Relaxed structures from a DFT study of these cases:
- Mo(CO)6 adsorbed on a full inhibitor layer of butanoic acid (bound by nPrCOOH + OH* → C4H7O2* + H2O; 3.4 per nm²) on amorphous SiO2 with 4.1 OH per nm²
- the reaction [C4H7O2]* + Mo(CO)6 → [C4H7O2]Mo(CO)5* + CO at a full inhibitor layer of butanoic acid (bound by nPrCOOH + OH* → C4H7O2* + H2O; 3.4 per nm²) on amorphous SiO2 with 4.1 OH per nm²
- the reaction Mo(CO)6 → Mo(CO)5* + CO at a full inhibitor layer of butanoic acid (bound by nPrCOOH + OH* → C4H7O2* + H2O; 3.4 per nm²) on amorphous SiO2 with 4.1 OH per nm²
- Mo(CO)6 adsorbed on a full inhibitor layer of butanoic acid (bound by nPrCOOH + OH* → C4H7O2* + H2O; 3.4 per nm²), less one molecule per cell, on amorphous SiO2 with 4.1 OH per nm²
- the reaction [C4H7O2]* + Mo(CO)6 → [C4H7O2]Mo(CO)5* + CO at a full inhibitor layer of butanoic acid (bound by nPrCOOH + OH* → C4H7O2* + H2O; 3.4 per nm²), less one molecule per cell, on amorphous SiO2 with 4.1 OH per nm²
- the reaction Mo(CO)6 → Mo(CO)5* + CO at a full inhibitor layer of butanoic acid (bound by nPrCOOH + OH* → C4H7O2* + H2O; 3.4 per nm²), less one molecule per cell, on amorphous SiO2 with 4.1 OH per nm²

They can include metastable forms and reference structures, such as a clean host or a free molecule. Learned potentials proposed many of the starting structures, and made any amorphous part.

A slab (C26H42MoO71Si29), relaxed in r2SCAN+rVV10 with the first 34 atoms held:
169
Lattice="12.0481 0 0 -0.1842 12.0409 0 0 0 32.5" pbc="T T F"
H 6.495 8.504 6
H 1.397 2.37 6.221
H 5.891 4.253 6.189
H 11.44 11.547 6.236
O 0.269 11.591 6.618
O 0.771 2.226 6.933
O 8.161 3.645 7.092
H 10.633 4.226 7.212
Si 6.606 3.958 7.436
Si 6.571 8.685 7.449
Si 0.771 0.764 7.654
O 7.192 10.182 7.744
H 2.94 4.14 7.884
Si 9.444 3.98 8.027
O 5.941 2.668 8.148
O 7.549 7.546 8.092
O 5.076 8.57 8.086
O 2.237 0.405 8.21
O 6.488 5.182 8.481
O 9.145 0.083 8.704
O 11.695 0.874 8.784
O 9.067 5.368 8.81
O 3.884 10.753 8.875
O 9.703 2.679 8.951
Si 7.654 6.183 8.968
Si 7.948 10.878 9.001
Si 3.326 0.06 9.347
Si 10.2 1.178 9.301
Si 4.285 9.267 9.312
O 8.806 9.659 9.647
O 2.968 8.441 9.835
O 6.863 11.426 10.101
O 5.329 9.28 10.562
O 2.308 11.819 10.685
Si 3.001 4.3 9.33
O 2.993 5.895 9.467
O 4.468 1.167 9.66
Si 5.354 2.522 9.661
O 4.37 3.75 9.986
O 1.792 3.605 10.158
O 7.3 6.462 10.515
Si 2.85 7.026 10.579
O 6.523 2.648 10.789
O 10.324 1.092 10.903
Si 9.194 9.466 11.219
O 1.412 6.809 11.303
O 10.694 9.959 11.491
O 11.724 3.268 11.555
O 4.134 7.031 11.58
Si 1.29 3.317 11.674
O 8.994 7.957 11.748
Si 7.109 11.49 11.708
O 9.037 3.177 11.751
Si 10.443 2.36 11.916
Si 4.977 8.392 11.92
Si 7.593 2.467 11.989
Si 7.66 7.059 11.966
Si 1.975 0.301 12.119
O 7.905 0.886 12.071
O 8.191 10.377 12.086
O 1.967 1.934 12.219
O 0.27 11.868 12.266
O 6.406 7.944 12.529
O 1.672 4.582 12.653
O 5.863 11.281 12.726
Si 1.155 6.126 12.753
Si 11.439 10.625 12.761
O 3.979 9.24 12.876
O 7.972 5.874 13.006
O 2.688 11.584 13.238
O 11.673 6.156 13.316
O 0.384 9.443 13.262
O 10.726 1.804 13.4
O 7.092 2.862 13.484
O 1.896 7.173 13.771
O 10.341 11.219 13.817
Si 3.349 10.289 13.933
O 4.458 5.17 14.17
Si 1.125 8.503 14.338
Si 10.23 0.664 14.417
Si 5.9 11.394 14.365
C 4.324 4.102 14.503
Si 8.525 5.609 14.497
O 9.253 4.174 14.562
O 6.14 0.877 14.828
O 8.701 1.005 14.782
Si 7.358 1.934 14.803
Si 11.211 6.569 14.832
O 9.619 6.776 14.869
O 2.329 9.442 14.933
O 7.187 10.495 14.867
O 4.519 10.782 14.911
O -0.058 7.931 15.297
H 9.735 3.914 15.376
O 0.666 11.729 15.418
O 7.198 5.736 15.469
H 8.89 8.968 15.639
O 11.686 5.374 15.831
O 11.019 0.841 15.855
C 0.239 0.452 16.13
O 7.317 2.784 16.181
H 1.424 2.862 16.237
C 7.536 10.489 16.188
H 2.649 1.608 16.345
O 5.959 8.28 16.311
C 8.776 9.691 16.446
H 9.622 10.386 16.351
C 4.882 8.518 16.624
O 2.477 5.784 16.699
C 7.311 5.604 16.814
C 1.875 2.129 16.915
O 10.665 3.708 16.872
C 2.604 6.917 16.853
C 11.228 4.773 16.958
H 5.239 6.015 16.968
O 6.881 11.09 17.004
Mo 2.968 8.877 17.206
C 0.803 1.112 17.345
H 5.709 4.392 17.34
C 7.045 2.254 17.45
O 8.395 5.586 17.352
C 5.993 5.439 17.499
H 8.75 1.052 17.578
C 3.506 10.818 17.678
H 3.272 3.517 17.788
H 9.687 8.337 17.796
C 8.829 9.014 17.815
C 1.055 9.227 17.837
H 0.009 1.604 17.907
O 5.922 2.231 17.854
H 7.948 8.379 17.937
H 1.27 0.345 17.97
O 3.846 11.844 18.038
H 8.98 2.678 18.141
C 2.494 2.829 18.111
H 11.166 6.533 18.09
C 8.279 1.838 18.18
C 11.524 5.504 18.223
H 0.566 5.587 18.302
O 0.009 9.405 18.27
H 1.746 3.399 18.671
H 2.954 2.11 18.791
H 9.789 10.659 18.853
C 6.027 5.75 18.989
C 3.424 8.442 19.048
C 8.953 9.968 18.994
H 6.104 6.833 19.134
H 8.046 10.556 19.119
H 9.836 4.808 19.322
H 3.878 5.592 19.27
H 6.935 5.319 19.418
C 10.918 4.869 19.462
H 7.204 0.634 19.585
C 8.011 1.371 19.603
H 11.283 3.842 19.557
H 4.767 4.116 19.633
C 4.801 5.205 19.707
H 9.135 9.416 19.918
H 8.904 0.854 19.965
H 6.75 3.019 20.229
O 3.676 8.222 20.152
C 7.659 2.51 20.55
H 8.464 3.248 20.593
H 10.871 6.691 20.633
C 11.251 5.67 20.712
H 4.806 5.482 20.762
H 0.283 5.729 20.87
H 7.492 2.14 21.563
H 10.808 5.218 21.6

A slab (C25H42MoO70Si29), relaxed in r2SCAN+rVV10 with the first 34 atoms held:
167
Lattice="12.0481 0 0 -0.1842 12.0409 0 0 0 32.5" pbc="T T F"
H 6.495 8.504 6
H 1.397 2.37 6.221
H 5.891 4.253 6.189
H 11.44 11.547 6.236
O 0.269 11.591 6.618
O 0.771 2.226 6.933
O 8.161 3.645 7.092
H 10.633 4.226 7.212
Si 6.606 3.958 7.436
Si 6.571 8.685 7.449
Si 0.771 0.764 7.654
O 7.192 10.182 7.744
H 2.94 4.14 7.884
Si 9.444 3.98 8.027
O 5.941 2.668 8.148
O 7.549 7.546 8.092
O 5.076 8.57 8.086
O 2.237 0.405 8.21
O 6.488 5.182 8.481
O 9.145 0.083 8.704
O 11.695 0.874 8.784
O 9.067 5.368 8.81
O 3.884 10.753 8.875
O 9.703 2.679 8.951
Si 7.654 6.183 8.968
Si 7.948 10.878 9.001
Si 3.326 0.06 9.347
Si 10.2 1.178 9.301
Si 4.285 9.267 9.312
O 8.806 9.659 9.647
O 2.968 8.441 9.835
O 6.863 11.426 10.101
O 5.329 9.28 10.562
O 2.308 11.819 10.685
Si 3.002 4.3 9.331
O 2.997 5.895 9.468
O 4.469 1.166 9.66
Si 5.355 2.521 9.661
O 4.371 3.749 9.984
O 1.792 3.606 10.16
O 7.298 6.465 10.513
Si 2.851 7.026 10.58
O 6.526 2.647 10.786
O 10.325 1.093 10.903
Si 9.193 9.467 11.219
O 1.413 6.808 11.303
O 10.692 9.961 11.492
O 11.726 3.268 11.559
O 4.133 7.033 11.585
Si 1.293 3.318 11.677
O 8.994 7.958 11.747
Si 7.108 11.492 11.708
O 9.038 3.177 11.754
Si 10.444 2.36 11.918
Si 4.978 8.394 11.921
Si 7.593 2.469 11.989
Si 7.66 7.059 11.964
Si 1.974 0.3 12.118
O 7.906 0.887 12.07
O 8.189 10.377 12.087
O 1.968 1.933 12.22
O 0.269 11.868 12.268
O 6.406 7.944 12.53
O 1.676 4.582 12.655
O 5.861 11.284 12.726
Si 1.156 6.124 12.753
Si 11.436 10.626 12.762
O 3.98 9.241 12.878
O 7.976 5.87 12.997
O 2.684 11.582 13.24
O 11.673 6.156 13.311
O 0.38 9.444 13.266
O 10.723 1.804 13.403
O 7.086 2.863 13.482
O 1.895 7.174 13.77
O 10.338 11.22 13.819
Si 3.346 10.288 13.936
Si 1.122 8.502 14.34
Si 10.223 0.664 14.418
Si 5.896 11.399 14.365
Si 8.515 5.61 14.494
O 9.238 4.171 14.574
O 6.13 0.884 14.825
O 8.693 1.005 14.778
Si 7.353 1.938 14.802
Si 11.207 6.566 14.826
O 9.614 6.773 14.863
O 2.326 9.44 14.935
O 7.181 10.5 14.87
O 4.516 10.784 14.913
O -0.061 7.926 15.297
H 9.716 3.918 15.391
O 7.175 5.747 15.448
O 0.654 11.727 15.446
H 8.799 8.892 15.688
O 11.674 5.361 15.818
O 11.001 0.839 15.862
C 0.214 0.442 16.156
O 7.313 2.783 16.182
C 7.528 10.493 16.192
H 1.364 2.858 16.307
H 9.615 10.319 16.269
H 2.609 1.621 16.428
O 5.971 8.296 16.375
C 8.748 9.668 16.452
O 2.48 5.782 16.679
C 4.884 8.528 16.658
C 7.283 5.622 16.794
C 2.61 6.913 16.842
O 10.658 3.725 16.906
H 5.205 6.002 16.933
C 1.816 2.127 16.986
C 11.213 4.795 16.964
O 6.883 11.11 17.004
Mo 2.961 8.875 17.21
H 5.698 4.395 17.336
O 8.367 5.615 17.335
C 0.755 1.088 17.389
C 7.031 2.261 17.451
C 5.967 5.448 17.478
H 8.739 1.07 17.616
C 3.479 10.824 17.671
O 5.903 2.226 17.841
H 11.996 1.563 17.947
H 3.174 3.532 17.895
H 9.676 8.377 17.85
C 8.838 9.078 17.857
C 1.049 9.191 17.858
H 1.224 0.319 18.008
H 11.12 6.59 18.034
O 3.8 11.859 18.023
H 8.959 2.708 18.149
H 7.945 8.478 18.052
C 8.261 1.866 18.199
C 2.402 2.828 18.199
C 11.49 5.572 18.205
H 0.53 5.672 18.289
O 0.008 9.347 18.314
H 1.634 3.381 18.749
H 9.867 10.772 18.739
H 2.861 2.112 18.882
C 5.993 5.786 18.962
C 9.032 10.103 18.965
H 6.059 6.872 19.089
C 3.405 8.45 19.057
H 8.138 10.709 19.096
H 3.846 5.617 19.249
H 9.803 4.884 19.31
H 6.904 5.372 19.4
C 10.881 4.975 19.461
H 7.185 0.683 19.622
C 7.987 1.426 19.629
H 11.268 3.962 19.606
H 4.745 4.151 19.628
C 4.772 5.241 19.688
H 9.256 9.61 19.913
H 8.881 0.924 20.008
H 6.708 3.077 20.212
O 3.659 8.237 20.162
H 10.773 6.845 20.549
C 7.618 2.582 20.55
H 8.418 3.326 20.583
H 4.777 5.53 20.74
C 11.177 5.838 20.679
H 0.205 5.933 20.847
H 7.447 2.232 21.569
H 10.734 5.415 21.58

A slab (C20H42O65Si29), relaxed in r2SCAN+rVV10 with the first 34 atoms held:
156
Lattice="12.0481 0 0 -0.1842 12.0409 0 0 0 30" pbc="T T F"
H 6.495 8.504 6
H 1.397 2.37 6.221
H 5.891 4.253 6.189
H 11.44 11.547 6.235
O 0.269 11.591 6.618
O 0.771 2.226 6.933
O 8.161 3.645 7.092
H 10.633 4.226 7.212
Si 6.606 3.958 7.436
Si 6.571 8.685 7.449
Si 0.771 0.764 7.654
O 7.192 10.182 7.744
H 2.94 4.14 7.884
Si 9.444 3.98 8.027
O 5.941 2.668 8.148
O 7.549 7.546 8.092
O 5.076 8.57 8.086
O 2.237 0.405 8.21
O 6.488 5.182 8.481
O 9.145 0.083 8.704
O 11.695 0.874 8.784
O 9.067 5.368 8.81
O 3.884 10.753 8.875
O 9.703 2.679 8.951
Si 7.654 6.183 8.968
Si 7.948 10.878 9.001
Si 3.326 0.06 9.346
Si 10.2 1.178 9.301
Si 4.285 9.267 9.312
O 8.806 9.659 9.647
O 2.968 8.441 9.835
O 6.863 11.426 10.101
O 5.329 9.28 10.562
O 2.308 11.819 10.685
Si 3.005 4.294 9.331
O 2.977 5.887 9.485
O 4.468 1.168 9.66
Si 5.356 2.519 9.66
O 4.377 3.752 9.988
O 1.8 3.573 10.144
O 7.318 6.444 10.523
Si 2.838 7.03 10.586
O 6.533 2.639 10.779
O 10.335 1.1 10.905
Si 9.197 9.475 11.216
O 1.395 6.818 11.308
O 11.726 3.284 11.543
O 10.683 9.996 11.488
O 4.123 7.035 11.588
Si 1.294 3.303 11.66
O 9.017 7.959 11.732
Si 7.104 11.48 11.716
O 9.039 3.175 11.776
Si 10.454 2.368 11.917
Si 4.974 8.4 11.922
Si 7.598 2.447 11.981
Si 7.675 7.079 11.958
Si 1.994 0.282 12.133
O 7.927 0.871 12.054
O 8.177 10.358 12.09
O 1.955 1.921 12.224
O 0.3 11.821 12.285
O 6.41 7.947 12.502
O 1.691 4.577 12.624
Si 1.161 6.114 12.754
Si 11.427 10.615 12.782
O 5.878 11.29 12.759
O 3.99 9.247 12.878
O 7.997 5.941 13.05
O 2.742 11.593 13.236
O 0.268 9.369 13.314
O 10.766 1.826 13.402
O 11.696 6.095 13.376
O 7.058 2.822 13.466
H 4.23 5.508 13.711
O 1.911 7.155 13.766
O 10.342 11.248 13.837
H 3.745 3.032 13.931
Si 3.356 10.276 13.962
H 5.647 4.563 14.121
Si 10.251 0.7 14.428
Si 1.142 8.49 14.351
Si 5.903 11.358 14.408
C 4.683 4.901 14.499
O 9.18 4.221 14.646
Si 8.518 5.69 14.551
O 8.726 1.067 14.772
Si 7.354 1.923 14.799
C 3.828 3.681 14.804
O 6.157 0.847 14.887
Si 11.272 6.529 14.893
O 2.299 9.459 14.896
O 7.215 10.502 14.905
O 4.524 10.752 14.949
O 9.687 6.762 14.979
H 2.814 3.961 15.1
O 0.704 11.905 15.235
O 6.202 7.801 15.45
O 0.037 7.858 15.374
H 9.546 4.066 15.544
H 4.272 3.094 15.612
O 7.275 5.829 15.6
C 6.148 6.611 15.582
C 4.912 5.781 15.741
H 9.476 9.98 15.778
O 11.035 0.86 15.883
O 11.802 5.349 15.924
H 4.066 6.443 15.929
C 0.226 0.371 16.109
O 7.191 2.889 16.116
H 3.051 0.949 16.166
C 7.453 10.394 16.246
H 8.557 8.629 16.37
C 8.743 9.696 16.538
H 5.063 5.13 16.608
C 11.336 4.764 17.04
H 1.78 3.592 17.134
O 10.218 4.299 17.114
H 2.044 5.319 17.093
O 6.683 10.83 17.062
C 3.172 0.797 17.24
H 4.143 0.324 17.392
C 7.553 2.52 17.381
H 1.918 10.977 17.378
C 0.655 0.506 17.541
H 11.343 9.544 17.5
O 8.232 1.558 17.61
H 3.195 1.779 17.723
C 1.722 4.5 17.74
H 0.583 1.567 17.81
C 1.862 11.981 17.806
C 9.254 9.956 17.947
H 11.934 0.01 18.141
H 6.002 3.755 18.116
H 10.448 8.152 18.087
H 9.371 11.035 18.087
C 0.275 4.734 18.166
C 10.568 9.233 18.206
H 7.62 4.393 18.304
C 7.021 3.481 18.405
H 3.678 4.208 18.619
H 0.195 5.707 18.669
H 8.496 9.642 18.668
H 11.981 3.981 18.879
C 2.649 4.38 18.939
H 1.989 11.872 18.887
H 10.936 9.42 19.217
H 6.304 0.946 19.322
H 2.636 5.29 19.544
H 2.361 3.546 19.583
H 5.058 2.098 19.818
C 7.066 2.917 19.817
C 6.083 1.768 20.006
H 8.082 2.577 20.027
H 6.844 3.723 20.522
H 6.124 1.376 21.024

A slab (C20H42O65Si29), relaxed in r2SCAN+rVV10 with the first 34 atoms held:
156
Lattice="12.0481 0 0 -0.1842 12.0409 0 0 0 30" pbc="T T F"
H 6.495 8.504 6
H 1.397 2.37 6.221
H 5.891 4.253 6.189
H 11.44 11.547 6.235
O 0.269 11.591 6.618
O 0.771 2.226 6.933
O 8.161 3.645 7.092
H 10.633 4.226 7.212
Si 6.606 3.958 7.436
Si 6.571 8.685 7.449
Si 0.771 0.764 7.654
O 7.192 10.182 7.744
H 2.94 4.14 7.884
Si 9.444 3.98 8.027
O 5.941 2.668 8.148
O 7.549 7.546 8.092
O 5.076 8.57 8.086
O 2.237 0.405 8.21
O 6.488 5.182 8.481
O 9.145 0.083 8.704
O 11.695 0.874 8.784
O 9.067 5.368 8.81
O 3.884 10.753 8.875
O 9.703 2.679 8.951
Si 7.654 6.183 8.968
Si 7.948 10.878 9.001
Si 3.326 0.06 9.346
Si 10.2 1.178 9.301
Si 4.285 9.267 9.312
O 8.806 9.659 9.647
O 2.968 8.441 9.835
O 6.863 11.426 10.101
O 5.329 9.28 10.562
O 2.308 11.819 10.685
Si 3.002 4.3 9.33
O 2.993 5.893 9.478
O 4.468 1.166 9.662
Si 5.356 2.52 9.662
O 4.371 3.748 9.987
O 1.791 3.596 10.151
O 7.321 6.453 10.521
Si 2.853 7.029 10.586
O 6.522 2.646 10.794
O 10.341 1.099 10.903
Si 9.203 9.467 11.209
O 1.417 6.818 11.313
O 10.701 9.988 11.434
O 11.726 3.284 11.564
O 4.136 7.035 11.59
Si 1.293 3.322 11.669
O 9.019 7.959 11.74
Si 7.111 11.476 11.716
O 9.035 3.17 11.77
Si 10.449 2.366 11.92
Si 4.979 8.402 11.924
O 7.921 0.873 12.047
Si 7.593 2.449 11.992
Si 7.677 7.073 11.966
Si 2.005 0.3 12.128
O 8.207 10.373 12.087
O 1.965 1.935 12.22
O 0.313 11.837 12.313
O 6.418 7.958 12.499
O 1.696 4.584 12.641
Si 11.448 10.588 12.726
Si 1.177 6.127 12.763
O 5.897 11.27 12.771
O 3.975 9.256 12.863
O 7.984 5.912 13.035
O 0.322 9.359 13.23
O 11.703 6.149 13.34
O 2.733 11.624 13.26
O 10.755 1.791 13.396
O 7.076 2.806 13.494
O 1.931 7.165 13.782
O 10.385 11.194 13.811
Si 3.358 10.287 13.951
H 4.177 5.508 14.057
Si 1.147 8.505 14.33
Si 10.243 0.639 14.388
H 5.425 4.336 14.444
Si 5.918 11.331 14.423
H 3.224 3.208 14.464
O 9.323 4.223 14.522
Si 8.585 5.654 14.513
O 8.718 0.984 14.736
Si 7.367 1.876 14.809
O 6.154 0.825 14.901
C 4.564 4.866 14.854
Si 11.263 6.582 14.858
O 9.676 6.812 14.883
O 2.266 9.516 14.887
O 7.221 10.467 14.925
O 4.525 10.736 14.945
C 3.512 3.857 15.291
H 9.83 3.861 15.267
O 0.009 7.928 15.338
O 6.346 7.666 15.376
O 7.35 5.664 15.584
C 6.27 6.497 15.641
H 2.606 4.351 15.654
O 11.105 0.637 15.8
O 11.819 5.384 15.847
H 9.478 10.052 15.949
C 5.034 5.746 16.024
H 1.806 1.403 16.126
O 7.337 2.833 16.136
H 3.902 3.222 16.092
H 4.264 6.461 16.316
H 8.601 8.607 16.348
C 7.405 10.323 16.278
O 10.743 2.743 16.482
C 8.702 9.665 16.617
C 11.161 1.625 16.705
H 5.275 5.102 16.875
H 2.984 0.406 16.977
C 2.11 1.045 17.114
O 6.582 10.713 17.063
C 11.511 5.31 17.175
H 2.005 6.215 17.162
H 0.527 11.451 17.238
C 7.872 2.509 17.355
H 1.049 3.939 17.478
O 8.305 1.415 17.6
O 10.451 5.687 17.602
H 2.424 1.914 17.698
H 8.19 4.557 17.733
C 0.976 0.302 17.808
H 11.21 9.567 17.773
C 11.776 1.168 17.993
C 0.607 4.799 17.986
C 9.078 9.835 18.082
C 1.671 5.894 18.152
H 10.359 8.091 18.223
C 7.848 3.679 18.288
H 9.108 10.903 18.316
C 10.409 9.168 18.401
H 10.988 0.597 18.498
H 6.795 3.878 18.53
H 3.314 4.527 18.495
H 11.98 2.051 18.6
H 1.218 6.768 18.63
H 8.283 9.417 18.706
H 1.117 11.999 18.794
H 0.225 4.489 18.96
C 2.853 5.395 18.971
H 3.616 6.168 19.074
H 9.695 3.222 19.246
H 10.69 9.323 19.445
C 8.672 3.47 19.546
H 9.112 5.557 19.884
H 2.537 5.098 19.973
H 8.292 2.605 20.095
C 8.678 4.714 20.424
H 7.666 4.993 20.728
H 9.264 4.554 21.331

A slab (C26H42MoO71Si29), relaxed in r2SCAN+rVV10 with the first 34 atoms held:
169
Lattice="12.0481 0 0 -0.1842 12.0409 0 0 0 32.5" pbc="T T F"
H 6.495 8.504 6
H 1.397 2.37 6.221
H 5.891 4.253 6.189
H 11.44 11.547 6.236
O 0.269 11.591 6.618
O 0.771 2.226 6.933
O 8.161 3.645 7.092
H 10.633 4.226 7.212
Si 6.606 3.958 7.436
Si 6.571 8.685 7.449
Si 0.771 0.764 7.654
O 7.192 10.182 7.744
H 2.94 4.14 7.884
Si 9.444 3.98 8.027
O 5.941 2.668 8.148
O 7.549 7.546 8.092
O 5.076 8.57 8.086
O 2.237 0.405 8.21
O 6.488 5.182 8.481
O 9.145 0.083 8.704
O 11.695 0.874 8.784
O 9.067 5.368 8.81
O 3.884 10.753 8.875
O 9.703 2.679 8.951
Si 7.654 6.183 8.968
Si 7.948 10.878 9.001
Si 3.326 0.06 9.347
Si 10.2 1.178 9.301
Si 4.285 9.267 9.312
O 8.806 9.659 9.647
O 2.968 8.441 9.835
O 6.863 11.426 10.101
O 5.329 9.28 10.562
O 2.308 11.819 10.685
Si 3.004 4.296 9.328
O 2.994 5.89 9.474
O 4.47 1.165 9.659
Si 5.354 2.519 9.66
O 4.372 3.748 9.988
O 1.793 3.585 10.139
O 7.323 6.441 10.526
Si 2.846 7.027 10.578
O 6.524 2.639 10.786
O 10.33 1.102 10.903
Si 9.198 9.473 11.216
O 1.4 6.813 11.288
O 11.715 3.292 11.532
O 10.679 10.004 11.489
O 4.128 7.034 11.586
Si 1.282 3.31 11.653
O 9.019 7.958 11.734
Si 7.108 11.48 11.716
O 9.027 3.179 11.774
Si 10.444 2.375 11.909
Si 4.978 8.397 11.921
Si 7.589 2.448 11.988
Si 7.681 7.073 11.963
Si 1.989 0.286 12.131
O 7.923 0.873 12.051
O 8.176 10.353 12.094
O 1.94 1.924 12.212
O 0.302 11.811 12.295
O 6.415 7.944 12.502
O 1.682 4.579 12.62
Si 1.16 6.12 12.736
Si 11.421 10.61 12.793
O 5.895 11.286 12.779
O 3.997 9.253 12.873
O 8.007 5.937 13.056
O 2.753 11.607 13.228
O 11.688 6.123 13.334
O 0.243 9.353 13.321
O 10.757 1.825 13.388
O 7.045 2.811 13.477
O 1.914 7.158 13.748
H 4.169 5.582 13.814
O 10.336 11.243 13.848
H 3.704 3.09 13.877
Si 3.347 10.279 13.949
H 5.609 4.618 14.073
Si 10.245 0.704 14.417
Si 1.137 8.482 14.351
Si 5.883 11.366 14.419
C 4.665 4.92 14.528
O 9.201 4.203 14.635
Si 8.541 5.671 14.553
O 8.714 1.051 14.755
Si 7.348 1.916 14.812
C 3.834 3.675 14.789
O 6.145 0.844 14.914
Si 11.291 6.509 14.87
O 2.283 9.474 14.873
O 9.706 6.743 14.986
O 7.192 10.515 14.977
O 4.511 10.745 14.951
H 2.838 3.922 15.165
O 0.694 11.942 15.239
O 0.048 7.833 15.377
H 4.326 3.037 15.527
H 9.627 4.012 15.501
O 6.186 7.752 15.457
O 7.304 5.807 15.606
C 6.166 6.561 15.618
H 9.218 9.374 15.653
O 11.821 5.281 15.825
C 4.958 5.706 15.821
O 11.029 0.92 15.859
H 3.026 1.054 16.046
C 0.235 0.47 16.088
O 7.241 2.873 16.14
H 4.114 6.335 16.106
C 7.333 10.138 16.251
H 5.179 4.997 16.624
C 8.64 9.497 16.568
O 10.421 4.05 17.048
C 11.43 4.719 16.987
H 8.423 8.499 16.963
C 3.196 0.952 17.119
H 1.912 5.888 17.055
O 6.448 10.365 17.064
H 4.162 0.461 17.246
H 11.406 9.575 17.163
H 9.595 11.316 17.236
H 2.108 4.166 17.322
C 7.578 2.392 17.382
H 1.912 11.165 17.431
C 0.697 0.741 17.486
O 7.925 1.252 17.545
O 2.984 8.441 17.548
H 0.672 1.828 17.634
H 3.269 1.954 17.552
C 9.409 10.309 17.617
C 2.074 0.161 17.779
C 1.779 5.096 17.795
H 7.908 4.363 18
C 3.953 8.885 17.973
C 10.712 9.626 18.005
C 0.295 4.987 18.143
H 11.973 0.349 18.155
H 10.528 8.601 18.339
C 7.464 3.46 18.422
H 6.396 3.691 18.531
H 8.775 10.441 18.494
H -0.044 5.942 18.569
O 6.892 6.616 18.678
C 6.459 7.682 18.717
H 3.682 5.474 18.759
H 11.206 10.152 18.824
H 2.218 0.139 18.86
H 0.101 4.227 18.902
C 2.626 5.385 19.025
Mo 5.621 9.505 18.998
H 2.329 6.323 19.498
H 9.108 2.754 19.592
C 4.767 11.279 19.584
C 8.083 3.094 19.764
H 2.536 4.591 19.769
H 7.263 1.101 19.979
O 4.477 0.163 20.065
C 7.158 9.964 20.258
H 8.15 4.01 20.356
C 7.302 2.038 20.534
C 4.743 8.712 20.549
H 6.276 2.366 20.717
O 7.952 10.165 21.062
O 4.212 8.218 21.448
H 7.765 1.838 21.502
O 11.268 6.064 23.288
C 11.363 6.283 24.388
